Relaxed structures: In0.25Al0.625Ga0.125Sb/InAs0.5625Sb0.4375 on InAs0.5625Sb0.4375(110)

Each layer is strained to the substrate's lattice, and an alloy is one quasirandom cell.

Bulk In0.25Al0.625Ga0.125Sb, strained in its (110) plane (10 Al, 2 Ga, 4 In and 16 Sb atoms), relaxed in r2SCAN+rVV10:
32
Lattice="8.8798 0 0 0 12.558 0 0 0 8.8041" pbc="T T T"
Sb 2.22 4.768 1.009
Sb 6.66 4.778 1.012
Sb 6.569 10.979 1.01
Ga 4.423 12.534 1.05
Al 0.011 6.294 1.059
Al 4.43 6.291 1.057
Sb 2.308 10.906 1.091
In 0.015 12.536 1.052
Sb 4.44 1.416 3.288
In 2.241 3.153 3.31
In 6.639 3.151 3.307
Sb 0.082 7.78 3.301
Sb 4.362 7.756 3.31
Al 2.238 9.392 3.318
In 6.648 9.396 3.32
Sb 0.001 1.497 3.388
Al 0.011 6.297 5.547
Al 4.43 6.291 5.543
Sb 2.221 10.973 5.518
Al 4.429 12.533 5.543
Sb 2.231 4.784 5.596
Sb 6.649 4.795 5.585
Sb 6.662 11.046 5.6
Al 0.014 12.537 5.557
Sb 8.877 1.678 7.624
Sb 4.435 1.594 7.706
Al 2.233 3.155 7.695
Ga 6.639 3.163 7.691
Sb 0 7.898 7.708
Sb 4.44 7.872 7.691
Al 2.236 9.4 7.692
Al 6.644 9.399 7.69

A superlattice of the two layers (20 Al, 18 As, 4 Ga, 40 In and 46 Sb atoms), relaxed in r2SCAN:
128
Lattice="8.8798 0 0 0 12.558 0 0 0 35.3707" pbc="T T T"
Ga 4.411 0.101 1.018
In 0.025 0.015 1.116
Sb 2.235 4.814 1.08
Sb 6.644 4.853 1.143
Al 0.019 6.305 1.146
Sb 6.544 11.088 1.077
Al 4.42 6.33 1.167
Sb 2.334 11.009 1.217
Sb 4.442 1.487 3.309
Sb 0.08 7.867 3.34
Sb 8.873 1.56 3.442
In 2.239 3.203 3.378
In 6.635 3.216 3.415
Sb 4.359 7.839 3.383
Al 2.244 9.469 3.412
In 6.638 9.482 3.375
Al 4.428 0.044 5.571
Al 0.011 0.052 5.616
Al 0.01 6.384 5.591
Al 4.427 6.364 5.607
Sb 2.218 11.05 5.602
Sb 2.224 4.861 5.651
Sb 6.652 4.878 5.673
Sb 6.661 11.118 5.663
Sb 4.432 1.671 7.736
Sb 8.878 1.752 7.683
Al 6.642 9.469 7.75
Al 2.23 3.234 7.756
Ga 6.64 3.235 7.771
Sb 4.436 7.945 7.753
Sb 0.001 7.972 7.757
Al 2.235 9.474 7.769
In 0.014 0.055 9.92
Ga 4.424 0.055 9.888
Sb 2.22 4.834 9.887
Sb 6.659 4.85 9.896
Al 0.012 6.364 9.906
Al 4.428 6.359 9.914
Sb 6.568 11.054 9.868
Sb 2.31 10.984 9.966
Sb 4.443 1.492 12.128
Sb 0.083 7.86 12.134
In 2.244 3.227 12.207
In 6.636 3.237 12.207
Sb 4.361 7.823 12.161
Al 2.243 9.464 12.187
In 6.644 9.471 12.178
Sb 8.877 1.577 12.257
Al 0.021 0.055 14.418
Al 4.424 0.056 14.38
Al 0.026 6.372 14.365
Al 4.419 6.368 14.396
Sb 2.223 11.047 14.386
Sb 2.227 4.851 14.506
Sb 6.658 4.882 14.492
Sb 6.662 11.127 14.454
Sb 0.019 1.713 16.519
Sb 4.428 1.709 16.508
Sb 0.024 7.96 16.508
Sb 4.421 7.969 16.516
Al 6.663 9.437 16.511
Ga 6.664 3.224 16.593
Al 2.222 3.253 16.647
Al 2.222 9.525 16.6
As 6.663 4.61 18.639
As 2.222 10.91 18.644
As 2.22 4.631 18.691
In 4.446 6.131 18.686
In 8.876 6.143 18.702
Sb 6.666 10.904 18.696
In 0.096 12.515 18.737
In 4.353 12.513 18.756
In 6.656 2.981 20.74
In 2.228 9.256 20.741
As 0.037 1.561 20.831
As 4.404 7.701 20.819
As 4.407 1.55 20.878
In 2.227 3.086 20.866
As 0.038 7.699 20.856
In 6.654 9.133 20.867
In 0.001 0.033 22.974
Sb 6.645 4.603 23.037
In 0.112 6.164 23.016
In 4.334 6.199 22.982
Sb 2.242 10.935 23.021
Sb 6.633 10.94 23.024
In 4.432 0.125 23.12
As 2.242 4.595 23.056
Sb 0.022 1.535 25.344
In 2.297 3.179 25.325
Sb 4.405 7.723 25.343
In 6.665 9.351 25.309
As 4.4 1.549 25.388
In 6.565 3.089 25.416
Sb 0.041 7.719 25.357
In 2.221 9.465 25.414
In 4.345 0.004 27.591
As 2.235 4.613 27.572
As 6.644 4.613 27.579
In 0.004 6.082 27.646
In 4.435 6.103 27.645
As 2.245 10.936 27.599
Sb 6.647 10.929 27.599
In 0.106 12.477 27.64
In 6.655 2.967 29.643
As 0.035 1.557 29.707
In 2.228 3.075 29.73
As 4.404 7.72 29.736
In 2.229 9.261 29.665
As 4.408 1.548 29.76
As 0.036 7.703 29.76
In 6.652 9.144 29.761
In 8.874 0.037 31.858
As 2.241 4.609 31.904
Sb 6.641 4.601 31.92
In 0.099 6.175 31.943
In 4.344 6.198 31.889
Sb 2.234 10.943 31.933
Sb 6.639 10.934 31.928
In 4.438 0.108 32.006
In 2.324 3.178 34.147
Sb 0.016 1.594 34.19
In 6.642 9.386 34.241
As 4.407 1.515 34.308
In 6.539 3.103 34.296
Sb 0.018 7.747 34.293
Sb 4.421 7.709 34.269
In 2.237 9.428 34.285
